Relaxed structures from a DFT study of these cases:
- an antiparallel bilayer of SnS2 in AbC AcB stacking; at +2% biaxial strain, sites lettered from the bottom, anions in capitals
- an antiparallel bilayer of SnS2 midway between AbC AcB and AbC BaC stacking; at +2% biaxial strain, sites lettered from the bottom, anions in capitals
- an antiparallel bilayer of SnS2 in AbC CbA stacking; at +2% biaxial strain, sites lettered from the bottom, anions in capitals
- an antiparallel bilayer of SnS2 sliding from AbC AcB to AbC BaC stacking; at +2% biaxial strain, sites lettered from the bottom, anions in capitals
- an antiparallel bilayer of SnS2 with its upper layer shifted 1/6 of the cell's long diagonal from AbC CbA stacking; at +2% biaxial strain, sites lettered from the bottom, anions in capitals
- an antiparallel bilayer of SnS2 with its upper layer shifted 5/12 of the cell's long diagonal from AbC CbA stacking; at +2% biaxial strain, sites lettered from the bottom, anions in capitals

They can include metastable forms, forms that only their symmetry keeps from distorting, and reference structures, such as a clean host or a free molecule. Many lattices were held, and may come from another functional.

A free-standing sheet (2 S and 1 Sn atoms), relaxed in r2SCAN+rVV10:
3
Lattice="3.2288 -1.8641 0 3.2288 1.8641 0 0 0 17" pbc="T T F"
S 0 0 7.058
Sn 2.153 0 8.5
S 4.305 0 9.942

A free-standing sheet (4 S and 2 Sn atoms), relaxed in r2SCAN+rVV10:
6
Lattice="3.2288 -1.8641 0 3.2288 1.8641 0 0 0 23" pbc="T T F"
S 0 0 6.71
Sn 2.153 0 8.152
S 4.305 0 9.595
S 4.305 0 13.405
Sn 2.153 0 14.848
S 0 0 16.29

A free-standing sheet (4 S and 2 Sn atoms), relaxed in r2SCAN+rVV10 with the layers' lateral shift held:
6
Lattice="3.2288 -1.8641 0 3.2288 1.8641 0 0 0 23" pbc="T T F"
S 0.006 0 6.868
Sn 2.156 0 8.311
S 4.295 0 9.754
S 5.389 0 13.246
Sn 3.226 0 14.689
S 1.072 0 16.131

A free-standing sheet (4 S and 2 Sn atoms), relaxed in r2SCAN+rVV10:
6
Lattice="3.2288 -1.8641 0 3.2288 1.8641 0 0 0 23" pbc="T T F"
S 0 0 7.103
Sn 2.153 0 8.545
S 4.305 0 9.988
S 0 0 13.013
Sn 4.305 0 14.455
S 2.153 0 15.896

A free-standing sheet (4 S and 2 Sn atoms), relaxed in r2SCAN+rVV10 with the layers' lateral shift held:
6
Lattice="3.2288 -1.8641 0 3.2288 1.8641 0 0 0 23" pbc="T T F"
S 6.453 0 7.065
Sn 2.15 0 8.507
S 4.312 0 9.95
S 0.537 0 13.051
Sn 4.844 0 14.493
S 2.691 0 15.934

A free-standing sheet (4 S and 2 Sn atoms), relaxed in r2SCAN+rVV10 with the layers' lateral shift held:
6
Lattice="3.2288 -1.8641 0 3.2288 1.8641 0 0 0 23" pbc="T T F"
S 6.455 0 7.029
Sn 2.151 0 8.472
S 4.31 0 9.914
S 1.081 0 13.086
Sn 5.38 0 14.528
S 3.226 0 15.971

A free-standing sheet (2 S and 1 Sn atoms), relaxed in r2SCAN+rVV10:
3
Lattice="3.2062 -1.8641 0 3.2062 1.8641 0 0 0 17" pbc="T T F"
S 0 0 7.053
Sn 2.137 0 8.5
S 4.275 0 9.947

A free-standing sheet (2 S and 1 Sn atoms), relaxed in r2SCAN+rVV10:
3
Lattice="3.2514 -1.8641 0 3.2514 1.8641 0 0 0 17" pbc="T T F"
S 0 0 7.063
Sn 2.168 0 8.5
S 4.336 0 9.937

A free-standing sheet (2 S and 1 Sn atoms), relaxed in rev-vdW-DF2:
3
Lattice="3.2473 -1.8748 0 3.2473 1.8748 0 0 0 17" pbc="T T F"
S 0 0 7.039
Sn 2.165 0 8.5
S 4.33 0 9.961

A free-standing sheet (4 S and 2 Sn atoms), relaxed in rev-vdW-DF2:
6
Lattice="3.2473 -1.8748 0 3.2473 1.8748 0 0 0 24" pbc="T T F"
S 0 0 7.212
Sn 2.165 0 8.674
S 4.33 0 10.137
S 4.33 0 13.863
Sn 2.165 0 15.326
S 0 0 16.788

A free-standing sheet (4 S and 2 Sn atoms), relaxed in rev-vdW-DF2 with the layers' lateral shift held:
6
Lattice="3.2473 -1.8748 0 3.2473 1.8748 0 0 0 24" pbc="T T F"
S 0.008 0 7.378
Sn 2.17 0 8.84
S 4.317 0 10.304
S 5.422 0 13.697
Sn 3.243 0 15.16
S 1.077 0 16.621

A free-standing sheet (4 S and 2 Sn atoms), relaxed in rev-vdW-DF2:
6
Lattice="3.2473 -1.8748 0 3.2473 1.8748 0 0 0 24" pbc="T T F"
S 0 0 7.636
Sn 2.165 0 9.098
S 4.33 0 10.561
S 0 0 13.439
Sn 4.33 0 14.903
S 2.165 0 16.363

A free-standing sheet (4 S and 2 Sn atoms), relaxed in rev-vdW-DF2 with the layers' lateral shift held:
6
Lattice="3.2473 -1.8748 0 3.2473 1.8748 0 0 0 24" pbc="T T F"
S 6.487 0 7.588
Sn 2.161 0 9.05
S 4.34 0 10.514
S 0.54 0 13.486
Sn 4.872 0 14.95
S 2.706 0 16.411

A free-standing sheet (4 S and 2 Sn atoms), relaxed in rev-vdW-DF2 with the layers' lateral shift held:
6
Lattice="3.2473 -1.8748 0 3.2473 1.8748 0 0 0 24" pbc="T T F"
S 6.49 0 7.556
Sn 2.163 0 9.017
S 4.336 0 10.481
S 1.089 0 13.519
Sn 5.41 0 14.983
S 3.243 0 16.444

A free-standing sheet (2 S and 1 Sn atoms), relaxed in rev-vdW-DF2:
3
Lattice="3.2246 -1.8748 0 3.2246 1.8748 0 0 0 17" pbc="T T F"
S 0 0 7.034
Sn 2.15 0 8.5
S 4.299 0 9.966

A free-standing sheet (2 S and 1 Sn atoms), relaxed in rev-vdW-DF2:
3
Lattice="3.27 -1.8748 0 3.27 1.8748 0 0 0 17" pbc="T T F"
S 0 0 7.043
Sn 2.18 0 8.5
S 4.36 0 9.957

A free-standing sheet (2 S and 1 Sn atoms), relaxed in optB86b-vdW:
3
Lattice="3.2413 -1.8714 0 3.2413 1.8714 0 0 0 17" pbc="T T F"
S 0 0 7.038
Sn 2.161 0 8.5
S 4.322 0 9.962

A free-standing sheet (4 S and 2 Sn atoms), relaxed in optB86b-vdW:
6
Lattice="3.2413 -1.8714 0 3.2413 1.8714 0 0 0 24" pbc="T T F"
S 0 0 7.223
Sn 2.161 0 8.686
S 4.322 0 10.149
S 4.322 0 13.851
Sn 2.161 0 15.314
S 0 0 16.777

A free-standing sheet (4 S and 2 Sn atoms), relaxed in optB86b-vdW with the layers' lateral shift held:
6
Lattice="3.2413 -1.8714 0 3.2413 1.8714 0 0 0 24" pbc="T T F"
S 0.008 0 7.378
Sn 2.166 0 8.84
S 4.309 0 10.304
S 5.412 0 13.696
Sn 3.237 0 15.16
S 1.075 0 16.622

A free-standing sheet (4 S and 2 Sn atoms), relaxed in optB86b-vdW:
6
Lattice="3.2413 -1.8714 0 3.2413 1.8714 0 0 0 24" pbc="T T F"
S 0 0 7.628
Sn 2.161 0 9.09
S 4.322 0 10.554
S 0 0 13.446
Sn 4.322 0 14.911
S 2.161 0 16.371

A free-standing sheet (4 S and 2 Sn atoms), relaxed in optB86b-vdW with the layers' lateral shift held:
6
Lattice="3.2413 -1.8714 0 3.2413 1.8714 0 0 0 24" pbc="T T F"
S 6.476 0 7.582
Sn 2.158 0 9.044
S 4.332 0 10.508
S 0.539 0 13.492
Sn 4.863 0 14.956
S 2.701 0 16.418

A free-standing sheet (4 S and 2 Sn atoms), relaxed in optB86b-vdW with the layers' lateral shift held:
6
Lattice="3.2413 -1.8714 0 3.2413 1.8714 0 0 0 24" pbc="T T F"
S 6.478 0 7.55
Sn 2.159 0 9.012
S 4.328 0 10.476
S 1.086 0 13.524
Sn 5.401 0 14.988
S 3.237 0 16.45

A free-standing sheet (2 S and 1 Sn atoms), relaxed in optB86b-vdW:
3
Lattice="3.2186 -1.8714 0 3.2186 1.8714 0 0 0 17" pbc="T T F"
S 0 0 7.034
Sn 2.146 0 8.5
S 4.292 0 9.966

A free-standing sheet (2 S and 1 Sn atoms), relaxed in optB86b-vdW:
3
Lattice="3.264 -1.8714 0 3.264 1.8714 0 0 0 17" pbc="T T F"
S 0 0 7.043
Sn 2.176 0 8.5
S 4.352 0 9.957

A free-standing sheet (2 S and 1 Sn atoms), relaxed in LDA:
3
Lattice="3.197 -1.8458 0 3.197 1.8458 0 0 0 17" pbc="T T F"
S 0 0 7.056
Sn 2.131 0 8.5
S 4.263 0 9.944

A free-standing sheet (4 S and 2 Sn atoms), relaxed in LDA:
6
Lattice="3.197 -1.8458 0 3.197 1.8458 0 0 0 23" pbc="T T F"
S 0 0 6.773
Sn 2.131 0 8.217
S 4.263 0 9.663
S 4.263 0 13.337
Sn 2.131 0 14.783
S 0 0 16.227

A free-standing sheet (4 S and 2 Sn atoms), relaxed in LDA with the layers' lateral shift held:
6
Lattice="3.197 -1.8458 0 3.197 1.8458 0 0 0 23" pbc="T T F"
S 0.007 0 6.95
Sn 2.135 0 8.394
S 4.252 0 9.841
S 5.336 0 13.159
Sn 3.194 0 14.606
S 1.061 0 16.05

A free-standing sheet (4 S and 2 Sn atoms), relaxed in LDA:
6
Lattice="3.197 -1.8458 0 3.197 1.8458 0 0 0 23" pbc="T T F"
S 0 0 7.251
Sn 2.131 0 8.696
S 4.263 0 10.145
S 0 0 12.855
Sn 4.263 0 14.306
S 2.131 0 15.748

A free-standing sheet (4 S and 2 Sn atoms), relaxed in LDA with the layers' lateral shift held:
6
Lattice="3.197 -1.8458 0 3.197 1.8458 0 0 0 23" pbc="T T F"
S 6.385 0 7.201
Sn 2.127 0 8.646
S 4.275 0 10.095
S 0.533 0 12.906
Sn 4.796 0 14.355
S 2.664 0 15.798

A free-standing sheet (4 S and 2 Sn atoms), relaxed in LDA with the layers' lateral shift held:
6
Lattice="3.197 -1.8458 0 3.197 1.8458 0 0 0 23" pbc="T T F"
S 6.388 0 7.159
Sn 2.129 0 8.602
S 4.27 0 10.051
S 1.073 0 12.949
Sn 5.326 0 14.398
S 3.191 0 15.841

A free-standing sheet (2 S and 1 Sn atoms), relaxed in LDA:
3
Lattice="3.1746 -1.8458 0 3.1746 1.8458 0 0 0 17" pbc="T T F"
S 0 0 7.051
Sn 2.116 0 8.5
S 4.233 0 9.949

A free-standing sheet (2 S and 1 Sn atoms), relaxed in LDA:
3
Lattice="3.2194 -1.8458 0 3.2194 1.8458 0 0 0 17" pbc="T T F"
S 0 0 7.061
Sn 2.146 0 8.5
S 4.292 0 9.939

A free-standing sheet (4 S and 2 Sn atoms), relaxed in r2SCAN+rVV10 with the layers' lateral shift held:
6
Lattice="3.2288 -1.8641 0 3.2288 1.8641 0 0 0 23" pbc="T T F"
S 3.227 1.858 6.963
Sn 2.151 -0.003 8.405
S 4.308 0.01 9.848
S 1.079 0.456 13.152
Sn 5.38 0.47 14.595
S 3.227 0.473 16.037
